Relaxed point defects in InO2Au (C2/m)

Each is one defect in a periodic cell, named by the atoms that it adds and removes. Nearby atoms may have rearranged, and its site needn't be the most stable one. Unless it was free, the lattice is the bulk crystal's, which may come from another functional.

One In vacancy (Au60In59O120, net moment 2.7 μB), relaxed in r2SCAN:
239
Lattice="7.8435 -4.9782 -0.0002 7.8435 4.9782 -0.0002 -6.6217 0 45.3875" pbc="T T T"
Au 7.855 -1.659 0.018
Au 0.011 0 0.018
Au 7.855 1.66 0.018
O 3.405 -1.659 1.036
O 11.248 0 1.036
O 3.405 1.66 1.036
In 12.662 -1.659 1.156
In 4.819 0 1.156
In 12.662 1.66 1.156
O 6.232 -1.659 1.274
O 14.075 0 1.273
O 6.232 1.66 1.274
Au 9.625 -3.318 2.293
Au 9.625 0.001 2.293
Au 9.625 3.319 2.293
O 5.175 -3.318 3.311
O 5.176 0.001 3.31
O 5.175 3.32 3.311
In 6.589 -1.659 3.431
In 14.433 0.001 3.431
In 6.589 1.66 3.431
O 8.002 -3.318 3.548
O 8.002 0.001 3.549
O 8.002 3.32 3.548
Au 11.396 -1.658 4.567
Au 3.552 0.001 4.567
Au 11.396 1.66 4.567
O 6.945 -1.659 5.586
O 14.789 0.001 5.585
O 6.945 1.661 5.586
In 8.359 -3.318 5.706
In 8.358 0.001 5.707
In 8.359 3.32 5.706
O 9.772 -1.658 5.823
O 1.929 0.001 5.822
O 9.772 1.66 5.823
Au 5.323 -1.659 6.844
Au 13.166 0.002 6.842
Au 5.323 1.662 6.844
O 8.716 -3.318 7.86
O 8.714 0.002 7.862
O 8.716 3.321 7.86
In 10.13 -1.658 7.98
In 2.289 0.002 7.979
In 10.13 1.661 7.98
O 3.7 -1.658 8.098
O 11.542 0.002 8.096
O 3.7 1.662 8.098
Au 7.091 -3.317 9.116
Au 7.091 0.002 9.122
Au 7.091 3.321 9.116
O 10.486 -1.657 10.133
O 2.644 0.002 10.132
O 10.486 1.661 10.133
In 4.056 -1.657 10.26
In 11.899 0.002 10.255
In 4.056 1.661 10.26
O 5.467 -3.317 10.369
O 5.467 0.002 10.377
O 5.467 3.321 10.369
Au 8.86 -1.655 11.384
Au 1.019 0.002 11.381
Au 8.86 1.66 11.384
O 4.4 -1.66 12.415
O 12.248 0.002 12.408
O 4.4 1.664 12.415
In 5.821 -3.317 12.53
In 5.812 0.002 12.545
In 5.821 3.321 12.53
O 7.232 -1.655 12.623
O -0.606 0.002 12.622
O 7.232 1.659 12.623
Au 2.787 -1.662 13.693
Au 10.641 0.002 13.687
Au 2.786 1.667 13.693
O 6.164 -3.322 14.669
O 6.17 0.002 14.684
O 6.165 3.327 14.669
In 7.622 -1.659 14.774
In -0.201 0.002 14.772
In 7.622 1.664 14.774
O 1.161 -1.668 14.922
O 9.017 0.002 14.918
O 1.16 1.673 14.922
Au 4.512 -3.32 15.899
Au 4.482 0.002 15.892
Au 4.511 3.325 15.898
O 7.876 -1.655 16.901
O 0.01 0.002 16.912
O 7.877 1.66 16.901
O 2.798 0.002 16.979
O 2.873 -3.333 17.126
O 2.872 3.336 17.125
In 1.483 -1.619 17.213
In 9.273 0.002 17.151
In 1.482 1.623 17.212
Au 6.119 -1.676 17.941
Au -1.731 0.001 17.93
Au 6.12 1.68 17.941
In 3.234 -3.256 19.292
O 1.562 -1.941 19.288
O 4.642 -1.707 19.301
O 9.666 0.001 19.286
O 12.432 0.001 19.299
O 4.642 1.708 19.299
O 1.562 1.944 19.287
In 3.234 3.258 19.292
Au 6.114 -1.682 20.664
Au -1.736 0 20.675
Au 6.113 1.68 20.664
In 1.459 -1.619 21.351
In 9.242 0 21.402
In 1.46 1.619 21.35
O 2.87 -3.335 21.459
O 2.87 3.336 21.458
O 2.797 -0.001 21.603
O 7.862 -1.66 21.713
O -0.004 -0.001 21.705
O 7.862 1.658 21.713
Au 4.534 -3.323 22.671
Au 4.504 -0.001 22.67
Au 4.534 3.323 22.67
O 1.159 -1.67 23.622
O 9.019 0 23.627
O 1.16 1.669 23.622
O 6.193 -3.325 23.934
In 7.644 -1.661 23.873
In -0.183 -0.001 23.879
O 6.199 -0.001 23.918
In 7.644 1.66 23.873
O 6.193 3.323 23.934
Au 2.898 -1.662 24.655
Au 10.752 -0.001 24.664
Au 2.898 1.661 24.655
In 5.799 -0.001 26.049
In 5.802 -3.319 26.061
O 4.435 -1.661 26.06
O 7.254 -1.659 26.08
O -3.405 -0.001 26.071
O -0.586 -0.001 26.083
O 4.435 1.66 26.059
O 7.254 1.658 26.08
In 5.803 3.318 26.061
Au 2.888 -1.661 27.44
Au 10.733 -0.001 27.448
Au 2.888 1.659 27.439
O 6.193 -3.32 28.216
O 6.19 -0.001 28.21
O 6.193 3.318 28.216
In 7.605 -1.659 28.263
In -0.235 -0.001 28.263
In 7.605 1.658 28.263
O 1.154 -1.662 28.498
O 8.995 -0.001 28.5
O 1.154 1.66 28.498
Au 4.564 -3.32 29.499
Au 4.562 -0.001 29.494
Au 4.564 3.318 29.498
O 7.907 -1.661 30.474
O 0.065 -0.001 30.474
O 7.907 1.658 30.474
In 1.464 -1.661 30.648
In 9.307 -0.001 30.649
In 1.465 1.659 30.648
O 2.908 -3.32 30.742
O 2.908 -0.001 30.741
O 2.908 3.318 30.742
Au 6.288 -1.661 31.73
Au -1.555 -0.001 31.729
Au 6.288 1.658 31.73
O 1.848 -1.661 32.788
O 9.692 -0.001 32.789
O 1.848 1.658 32.788
In 3.268 -3.32 32.891
In 3.268 -0.001 32.89
In 3.268 3.318 32.891
O 4.681 -1.661 33.009
O -3.163 -0.001 33.009
O 4.681 1.658 33.009
Au 0.224 -1.661 34.04
Au 8.067 -0.001 34.04
Au 0.224 1.658 34.04
O 3.619 -3.32 35.047
O 3.618 -0.001 35.047
O 3.619 3.318 35.047
In 5.031 -1.661 35.169
In -2.812 -0.001 35.169
In 5.031 1.658 35.169
O -1.401 -1.661 35.29
O 6.443 -0.001 35.29
O -1.401 1.658 35.29
Au 1.995 -3.32 36.305
Au 1.995 -0.001 36.305
Au 1.995 3.318 36.305
O 5.388 -1.661 37.324
O -2.456 -0.001 37.325
O 5.388 1.658 37.324
In -1.043 -1.66 37.446
In 6.801 -0.001 37.446
In -1.043 1.658 37.446
O 0.372 -3.32 37.562
O 0.372 -0.001 37.562
O 0.372 3.318 37.562
Au 3.764 -1.661 38.581
Au -4.079 -0.001 38.581
Au 3.764 1.658 38.581
O -0.685 -1.66 39.6
O 7.159 -0.001 39.6
O -0.685 1.658 39.6
In 0.729 -3.32 39.72
In 0.729 -0.001 39.719
In 0.729 3.318 39.72
O 2.142 -1.66 39.837
O -5.701 -0.001 39.837
O 2.142 1.659 39.837
Au -2.308 -1.66 40.856
Au 5.535 -0.001 40.856
Au -2.308 1.659 40.856
O 1.086 -3.319 41.874
O 1.086 -0.001 41.874
O 1.086 3.318 41.874
In 2.499 -1.66 41.995
In -5.344 0 41.995
In 2.499 1.659 41.995
O 3.912 -3.319 42.112
O 3.912 0 42.112
O 3.912 3.318 42.112
Au -0.538 -3.319 43.131
Au -0.538 0 43.131
Au -0.538 3.319 43.131
O 2.856 -1.66 44.149
O -4.987 0 44.149
O 2.856 1.659 44.149
In -3.574 -1.66 44.269
In 4.27 0 44.269
In -3.574 1.659 44.269
O 5.683 -1.659 44.386
O -2.16 0 44.386
O 5.683 1.659 44.386
